Relaxed structures from a DFT study of Si at the coincidence interface of Ir(111) with Si-terminated 3C-SiC(111)

They can include metastable forms and reference structures, such as a clean host or a free molecule. Learned potentials proposed many of the starting structures, and made any amorphous part.

A slab (C36Ir72Si37, net moment 5.6 μB), relaxed in r2SCAN with the first 30 atoms held:
145
Lattice="8.1561 4.7089 0 -8.1561 4.7089 0 0 0 34.1" pbc="T T F"
Si -2.704 1.57 14.015
Si -0.006 3.127 14.015
Si -2.704 4.686 14.015
Si 2.734 4.686 14.015
Si -5.423 6.279 14.015
Si 0.014 6.279 14.015
Si -2.725 7.836 14.015
Si 2.713 7.836 14.015
Si 0.015 9.395 14.015
C -1.805 3.128 14.529
C 3.633 3.128 14.529
C 0.914 7.837 14.529
C 0.914 1.558 14.646
C -4.523 4.697 14.616
C 0.914 4.697 14.616
C 6.351 4.697 14.616
C -1.805 6.267 14.646
C 3.633 6.267 14.646
Ir -0.451 0.755 16.574
Ir -4.536 3.142 16.574
Ir -1.805 3.128 16.617
Ir 0.901 3.142 16.574
Ir 3.633 3.128 16.617
Ir -5.864 5.487 16.574
Ir -3.17 5.464 16.574
Ir -0.426 5.486 16.574
Ir 2.267 5.464 16.574
Ir 5.011 5.486 16.574
Ir 0.914 7.837 16.617
Ir -1.818 7.851 16.574
Si 0.914 1.558 4.942
Si 0.022 0.012 6.535
Si 2.699 1.558 6.535
Si 0.022 3.104 6.536
Si -2.708 4.703 6.461
Si 2.731 4.705 6.462
Si 0.002 6.267 6.461
Si 5.436 6.267 6.462
Si -2.707 7.832 6.46
Si 2.732 7.829 6.462
C -1.799 3.123 7.05
C 3.626 3.126 7.05
C 0.916 7.844 7.05
C -4.531 4.699 7.053
C 0.916 4.69 7.053
C 6.357 4.703 7.053
C -1.805 6.267 7.071
C 3.633 6.267 7.075
C 0.914 1.558 7.232
Si -1.804 3.127 8.98
Si 3.632 3.127 8.979
Si -4.524 4.698 8.983
Si 0.914 4.696 8.983
Si 6.353 4.698 8.983
Si -1.805 6.267 8.982
Si 3.633 6.267 8.981
Si 0.914 7.838 8.979
Si 0.914 1.558 9.083
C -0.91 1.56 9.605
C -3.614 3.13 9.577
C 1.828 3.137 9.606
C -6.332 4.687 9.606
C -0.899 4.695 9.581
C 4.539 4.694 9.577
C -3.619 6.269 9.581
C 1.817 6.269 9.577
C -0.896 7.838 9.581
Si -0.908 1.56 11.511
Si -3.615 3.129 11.494
Si 1.826 3.135 11.511
Si -6.333 4.689 11.511
Si -0.899 4.696 11.495
Si 4.539 4.695 11.494
Si -3.618 6.269 11.495
Si 1.818 6.269 11.494
Si -0.897 7.837 11.495
C 0.017 3.127 12.097
C -2.715 4.707 12.092
C 2.725 4.711 12.097
C -5.435 6.259 12.097
C 0.002 6.26 12.092
C 5.435 6.259 12.097
C -2.702 7.835 12.092
C 2.738 7.831 12.097
C 0.003 9.415 12.097
Ir -4.527 4.696 18.726
Ir 0.911 4.696 18.726
Ir 6.348 4.696 18.726
Ir -3.174 2.333 18.791
Ir -0.435 2.338 18.792
Ir 2.263 2.333 18.791
Ir -7.249 4.71 18.792
Ir -1.811 4.71 18.792
Ir 3.626 4.71 18.792
Ir -3.153 7.047 18.792
Ir -0.456 7.042 18.791
Ir 2.284 7.047 18.792
Ir -1.805 1.557 20.985
Ir 0.914 1.558 21.019
Ir -5.88 3.913 20.984
Ir -3.165 3.913 20.984
Ir -0.443 3.914 20.984
Ir 2.272 3.913 20.984
Ir 4.994 3.913 20.984
Ir -4.524 6.266 20.985
Ir -1.805 6.267 21.019
Ir 0.914 6.266 20.985
Ir 3.632 6.266 21.019
Ir -0.447 8.623 20.984
Ir -0.447 0.774 23.223
Ir -4.521 3.128 23.223
Ir -1.805 3.128 23.226
Ir 0.916 3.128 23.223
Ir 3.632 3.128 23.226
Ir -5.883 5.48 23.223
Ir -3.166 5.483 23.223
Ir -0.446 5.481 23.223
Ir 2.271 5.483 23.223
Ir 4.992 5.48 23.223
Ir -1.803 7.837 23.223
Ir 0.914 7.837 23.226
Ir -3.164 2.343 25.433
Ir -0.445 2.344 25.433
Ir 2.274 2.343 25.433
Ir -7.242 4.698 25.433
Ir -4.523 4.698 25.428
Ir -1.805 4.698 25.433
Ir 0.914 4.698 25.428
Ir 3.632 4.698 25.433
Ir 6.351 4.698 25.427
Ir -3.164 7.053 25.433
Ir -0.445 7.052 25.433
Ir 2.273 7.053 25.433
Ir -1.805 1.557 27.602
Ir 0.915 1.558 27.604
Ir -5.881 3.913 27.602
Ir -3.163 3.913 27.602
Ir -0.443 3.912 27.602
Ir 2.274 3.914 27.602
Ir 4.994 3.913 27.602
Ir -4.524 6.266 27.603
Ir -1.804 6.267 27.604
Ir 0.914 6.266 27.602
Ir 3.634 6.267 27.604
Ir -0.445 8.623 27.602

A slab (C36Ir72Si37, net moment 8.7 μB), relaxed in r2SCAN with the first 30 atoms held:
145
Lattice="8.1561 4.7089 0 -8.1561 4.7089 0 0 0 34.1" pbc="T T F"
Si -2.704 1.57 14.015
Si -0.006 3.127 14.015
Si -2.704 4.686 14.015
Si 2.734 4.686 14.015
Si -5.423 6.279 14.015
Si 0.014 6.279 14.015
Si -2.725 7.836 14.015
Si 2.713 7.836 14.015
Si 0.015 9.395 14.015
C -1.805 3.128 14.529
C 3.633 3.128 14.529
C 0.914 7.837 14.529
C 0.914 1.558 14.646
C -4.523 4.697 14.616
C 0.914 4.697 14.616
C 6.351 4.697 14.616
C -1.805 6.267 14.646
C 3.633 6.267 14.646
Ir -0.451 0.755 16.574
Ir -4.536 3.142 16.574
Ir -1.805 3.128 16.617
Ir 0.901 3.142 16.574
Ir 3.633 3.128 16.617
Ir -5.864 5.487 16.574
Ir -3.17 5.464 16.574
Ir -0.426 5.486 16.574
Ir 2.267 5.464 16.574
Ir 5.011 5.486 16.574
Ir 0.914 7.837 16.617
Ir -1.818 7.851 16.574
Si 0.008 3.128 6.496
Si -2.711 4.698 6.496
Si 2.726 4.698 6.496
Si -5.43 6.266 6.496
Si 0.007 6.266 6.496
Si 5.445 6.266 6.496
Si -2.71 7.837 6.496
Si 2.727 7.837 6.496
Si 0.008 9.407 6.496
C 0.914 1.558 7.087
C -1.805 3.128 7.083
C 3.633 3.128 7.083
C -4.523 4.697 7.086
C 0.914 4.697 7.087
C 6.351 4.697 7.087
C -1.805 6.267 7.087
C 3.633 6.267 7.087
C 0.914 7.837 7.083
Si 0.914 1.558 8.994
Si -1.805 3.128 8.99
Si 3.633 3.128 8.99
Si -4.523 4.697 8.994
Si 0.914 4.697 8.994
Si 6.351 4.697 8.994
Si -1.805 6.267 8.994
Si 3.633 6.267 8.994
Si 0.914 7.837 8.99
C -0.9 1.56 9.598
C -3.614 3.128 9.598
C 1.823 3.128 9.598
C -6.337 4.695 9.598
C -0.9 4.695 9.598
C 4.538 4.695 9.598
C -3.619 6.269 9.598
C 1.819 6.269 9.598
C -0.896 7.837 9.598
Si -0.899 1.56 11.5
Si -3.615 3.128 11.5
Si 1.822 3.128 11.5
Si -6.337 4.695 11.5
Si -0.899 4.696 11.5
Si 4.538 4.696 11.5
Si -3.618 6.269 11.5
Si 1.819 6.269 11.5
Si -0.897 7.837 11.5
C 0.018 3.126 12.104
C -8.152 4.707 12.104
C -2.715 4.707 12.104
C 2.722 4.707 12.104
C -5.436 6.259 12.104
C 0.002 6.259 12.104
C 5.439 6.259 12.104
C -2.701 7.835 12.104
C 2.737 7.835 12.104
Ir -4.526 4.695 18.727
Ir 0.91 4.697 18.727
Ir 6.348 4.696 18.727
Ir -3.174 2.332 18.79
Ir -0.435 2.338 18.792
Ir 2.262 2.333 18.789
Ir -7.249 4.709 18.792
Ir -1.811 4.711 18.791
Ir 3.625 4.709 18.791
Ir -3.155 7.047 18.792
Ir -0.456 7.043 18.79
Ir 2.285 7.047 18.791
Ir -1.804 1.556 20.986
Ir 0.91 1.556 21.02
Ir -5.88 3.912 20.985
Ir -3.165 3.912 20.982
Ir -0.444 3.915 20.985
Ir 2.27 3.912 20.982
Ir 4.991 3.912 20.986
Ir -4.526 6.265 20.982
Ir -1.805 6.268 21.017
Ir 0.912 6.268 20.982
Ir 3.633 6.266 21.017
Ir -0.447 8.625 20.986
Ir -0.448 0.775 23.237
Ir -4.528 3.133 23.212
Ir -1.804 3.128 23.228
Ir 0.918 3.129 23.224
Ir 3.64 3.132 23.215
Ir -5.882 5.482 23.224
Ir -3.166 5.484 23.223
Ir -0.445 5.473 23.212
Ir 2.272 5.484 23.223
Ir 4.992 5.481 23.224
Ir -1.802 7.837 23.224
Ir 0.914 7.837 23.228
Ir -3.172 2.35 25.401
Ir 2.283 2.348 25.4
Ir -4.53 4.7 25.428
Ir -1.802 4.693 25.433
Ir 0.913 4.691 25.428
Ir 3.639 4.699 25.435
Ir 6.361 4.703 25.445
Ir -0.444 7.041 25.401
Ir -3.159 7.057 25.435
Ir 2.271 7.057 25.434
Ir -0.445 2.334 25.451
Ir -7.25 4.703 25.451
Ir -5.849 3.895 27.604
Ir -3.163 3.912 27.592
Ir 2.274 3.912 27.594
Ir 4.963 3.896 27.603
Ir -0.444 3.95 27.604
Ir -4.525 6.268 27.594
Ir -1.801 6.269 27.595
Ir 0.911 6.269 27.592
Ir 3.635 6.27 27.595
Ir -1.834 1.575 27.688
Ir 0.943 1.576 27.688
Ir -0.445 8.59 27.687
Si -0.449 0.771 29.416

A slab (C36Ir71Si37, net moment 8.7 μB), relaxed in r2SCAN with the first 30 atoms held:
144
Lattice="8.1561 4.7089 0 -8.1561 4.7089 0 0 0 34.1" pbc="T T F"
Si -2.704 1.57 14.015
Si -0.006 3.127 14.015
Si -2.704 4.686 14.015
Si 2.734 4.686 14.015
Si -5.423 6.279 14.015
Si 0.014 6.279 14.015
Si -2.725 7.836 14.015
Si 2.713 7.836 14.015
Si 0.015 9.395 14.015
C -1.805 3.128 14.529
C 3.633 3.128 14.529
C 0.914 7.837 14.529
C 0.914 1.558 14.646
C -4.523 4.697 14.616
C 0.914 4.697 14.616
C 6.351 4.697 14.616
C -1.805 6.267 14.646
C 3.633 6.267 14.646
Ir -0.451 0.755 16.574
Ir -4.536 3.142 16.574
Ir -1.805 3.128 16.617
Ir 0.901 3.142 16.574
Ir 3.633 3.128 16.617
Ir -5.864 5.487 16.574
Ir -3.17 5.464 16.574
Ir -0.426 5.486 16.574
Ir 2.267 5.464 16.574
Ir 5.011 5.486 16.574
Ir 0.914 7.837 16.617
Ir -1.818 7.851 16.574
Si 0.008 3.128 6.496
Si -2.711 4.698 6.496
Si 2.726 4.698 6.496
Si -5.43 6.267 6.496
Si 0.007 6.267 6.496
Si 5.445 6.267 6.496
Si -2.71 7.837 6.496
Si 2.727 7.837 6.496
Si 0.007 9.407 6.496
C 0.914 1.558 7.087
C -1.805 3.128 7.083
C 3.633 3.128 7.083
C -4.524 4.698 7.087
C 0.914 4.698 7.087
C 6.351 4.698 7.087
C -1.805 6.267 7.087
C 3.633 6.267 7.087
C 0.914 7.837 7.083
Si 0.914 1.558 8.994
Si -1.805 3.128 8.99
Si 3.633 3.128 8.99
Si -4.524 4.698 8.994
Si 0.914 4.698 8.994
Si 6.351 4.698 8.994
Si -1.805 6.267 8.994
Si 3.633 6.267 8.994
Si 0.914 7.837 8.99
C -0.9 1.561 9.598
C -3.615 3.128 9.598
C 1.823 3.128 9.598
C -6.337 4.695 9.598
C -0.9 4.695 9.598
C 4.538 4.695 9.598
C -3.619 6.269 9.598
C 1.819 6.269 9.598
C -0.896 7.837 9.598
Si -0.9 1.56 11.5
Si -3.615 3.128 11.5
Si 1.822 3.128 11.5
Si -6.337 4.696 11.5
Si -0.899 4.696 11.5
Si 4.538 4.696 11.5
Si -3.619 6.269 11.5
Si 1.819 6.269 11.5
Si -0.897 7.837 11.5
C 0.018 3.127 12.104
C -8.153 4.707 12.104
C -2.715 4.707 12.104
C 2.722 4.707 12.104
C -5.436 6.259 12.104
C 0.001 6.259 12.104
C 5.439 6.259 12.104
C -2.701 7.835 12.104
C 2.737 7.836 12.104
Ir -4.523 4.694 18.73
Ir 0.911 4.7 18.73
Ir 6.345 4.694 18.73
Ir -3.174 2.334 18.789
Ir -0.432 2.337 18.79
Ir 2.261 2.332 18.789
Ir -7.248 4.712 18.79
Ir -1.811 4.71 18.79
Ir 3.627 4.71 18.79
Ir -3.152 7.047 18.79
Ir -0.455 7.042 18.789
Ir 2.284 7.047 18.79
Ir -1.805 1.555 20.982
Ir 0.913 1.558 21.023
Ir -5.88 3.915 20.981
Ir -3.163 3.911 20.99
Ir -0.442 3.913 20.981
Ir 2.27 3.913 20.982
Ir 4.991 3.912 20.989
Ir -4.526 6.264 20.982
Ir -1.806 6.266 21.014
Ir 0.913 6.269 20.99
Ir 3.631 6.267 21.014
Ir -0.448 8.624 20.982
Ir -0.449 0.774 23.224
Ir -4.528 3.127 23.225
Ir -1.814 3.134 23.205
Ir 0.917 3.13 23.225
Ir 3.642 3.133 23.204
Ir -5.881 5.48 23.225
Ir -3.166 5.491 23.225
Ir -0.451 5.476 23.225
Ir 2.278 5.479 23.225
Ir 4.994 5.488 23.225
Ir -1.795 7.836 23.226
Ir 0.914 7.826 23.205
Ir -3.161 2.35 25.43
Ir -0.433 2.336 25.437
Ir 2.263 2.337 25.435
Ir -7.242 4.711 25.436
Ir -4.523 4.697 25.433
Ir -1.809 4.691 25.43
Ir 0.914 4.698 25.433
Ir 3.637 4.692 25.429
Ir 6.351 4.697 25.434
Ir -3.167 7.059 25.43
Ir -0.438 7.051 25.43
Ir 2.266 7.051 25.429
Si 0.919 1.562 27.531
Ir -1.797 1.55 27.603
Ir -5.877 3.923 27.603
Ir -3.156 3.91 27.605
Ir -0.43 3.909 27.603
Ir 2.262 3.911 27.602
Ir 4.986 3.908 27.604
Ir -4.536 6.258 27.603
Ir -1.803 6.269 27.608
Ir 0.913 6.276 27.605
Ir 3.635 6.268 27.608
Ir -0.446 8.638 27.603

A slab (C36Ir72Si37, net moment 2.7 μB), relaxed in r2SCAN with the first 30 atoms held:
145
Lattice="8.1561 4.7089 0 -8.1561 4.7089 0 0 0 34.1" pbc="T T F"
Si -2.704 1.57 14.015
Si -0.006 3.127 14.015
Si -2.704 4.686 14.015
Si 2.734 4.686 14.015
Si -5.423 6.279 14.015
Si 0.014 6.279 14.015
Si -2.725 7.836 14.015
Si 2.713 7.836 14.015
Si 0.015 9.395 14.015
C -1.805 3.128 14.529
C 3.633 3.128 14.529
C 0.914 7.837 14.529
C 0.914 1.558 14.646
C -4.523 4.697 14.616
C 0.914 4.697 14.616
C 6.351 4.697 14.616
C -1.805 6.267 14.646
C 3.633 6.267 14.646
Ir -0.451 0.755 16.574
Ir -4.536 3.142 16.574
Ir -1.805 3.128 16.617
Ir 0.901 3.142 16.574
Ir 3.633 3.128 16.617
Ir -5.864 5.487 16.574
Ir -3.17 5.464 16.574
Ir -0.426 5.486 16.574
Ir 2.267 5.464 16.574
Ir 5.011 5.486 16.574
Ir 0.914 7.837 16.617
Ir -1.818 7.851 16.574
Si -0.898 4.698 4.725
Si -0.038 3.209 6.458
Si -2.616 4.698 6.46
Si -0.038 6.187 6.458
Si -5.425 6.275 6.458
Si 2.732 7.829 6.457
Si -0.004 9.407 6.455
Si -2.703 1.573 6.563
Si 2.708 4.699 6.561
Si -2.702 7.822 6.563
C 0.899 1.586 7.004
C -4.488 4.698 7.006
C 0.899 7.81 7.001
C 3.631 3.126 7.081
C 6.353 4.698 7.087
C 3.631 6.27 7.086
C -1.813 3.112 7.163
C 0.932 4.698 7.165
C -1.813 6.283 7.166
Si 0.908 1.569 8.948
Si -4.509 4.698 8.95
Si 0.908 7.827 8.944
Si -1.807 3.122 9.027
Si 3.63 3.124 8.997
Si 0.92 4.698 9.03
Si 6.356 4.698 9
Si -1.807 6.273 9.031
Si 3.63 6.272 9.002
C -6.336 4.695 9.54
C -0.892 1.557 9.604
C -3.621 3.133 9.604
C 1.822 3.12 9.603
C -0.9 4.695 9.625
C 4.537 4.695 9.598
C -3.625 6.265 9.603
C 1.818 6.278 9.603
C -0.888 7.841 9.604
Si -0.893 1.557 11.501
Si -3.621 3.132 11.502
Si 1.821 3.122 11.502
Si -6.337 4.696 11.473
Si -0.899 4.696 11.513
Si 4.538 4.696 11.5
Si -3.624 6.265 11.502
Si 1.818 6.275 11.502
Si -0.891 7.84 11.502
C -5.423 3.132 12.102
C 0.019 3.125 12.11
C -8.146 4.707 12.103
C -2.717 4.708 12.11
C 2.721 4.707 12.103
C -5.439 6.254 12.103
C 0.002 6.261 12.11
C 5.44 6.26 12.102
C -2.7 7.835 12.102
Ir -4.527 4.696 18.726
Ir 0.911 4.696 18.726
Ir 6.348 4.696 18.726
Ir -3.174 2.333 18.791
Ir -0.435 2.338 18.792
Ir 2.263 2.333 18.791
Ir -7.249 4.71 18.791
Ir -1.811 4.71 18.791
Ir 3.626 4.71 18.791
Ir -3.153 7.047 18.792
Ir -0.455 7.042 18.791
Ir 2.284 7.047 18.792
Ir -1.805 1.557 20.985
Ir 0.914 1.558 21.019
Ir -5.881 3.914 20.984
Ir -3.165 3.914 20.985
Ir -0.443 3.914 20.984
Ir 2.272 3.914 20.985
Ir 4.994 3.914 20.984
Ir -4.524 6.266 20.984
Ir -1.805 6.267 21.019
Ir 0.914 6.266 20.984
Ir 3.632 6.267 21.019
Ir -0.446 8.623 20.985
Ir -0.447 0.774 23.223
Ir -4.521 3.128 23.223
Ir -1.805 3.128 23.227
Ir 0.916 3.128 23.223
Ir 3.632 3.128 23.227
Ir -5.883 5.481 23.223
Ir -3.166 5.483 23.223
Ir -0.446 5.481 23.223
Ir 2.271 5.483 23.223
Ir 4.992 5.481 23.223
Ir -1.803 7.837 23.223
Ir 0.914 7.837 23.227
Ir -3.163 2.343 25.433
Ir -0.445 2.343 25.433
Ir 2.274 2.343 25.433
Ir -7.242 4.697 25.433
Ir -4.523 4.698 25.428
Ir -1.805 4.697 25.433
Ir 0.914 4.698 25.428
Ir 3.633 4.697 25.433
Ir 6.352 4.698 25.427
Ir -3.164 7.052 25.433
Ir -0.445 7.052 25.433
Ir 2.274 7.052 25.433
Ir -1.805 1.558 27.602
Ir 0.914 1.559 27.603
Ir -5.881 3.913 27.602
Ir -3.164 3.914 27.603
Ir -0.443 3.913 27.602
Ir 2.274 3.914 27.602
Ir 4.994 3.913 27.602
Ir -4.524 6.267 27.603
Ir -1.804 6.268 27.604
Ir 0.913 6.267 27.603
Ir 3.633 6.268 27.604
Ir -0.445 8.623 27.602
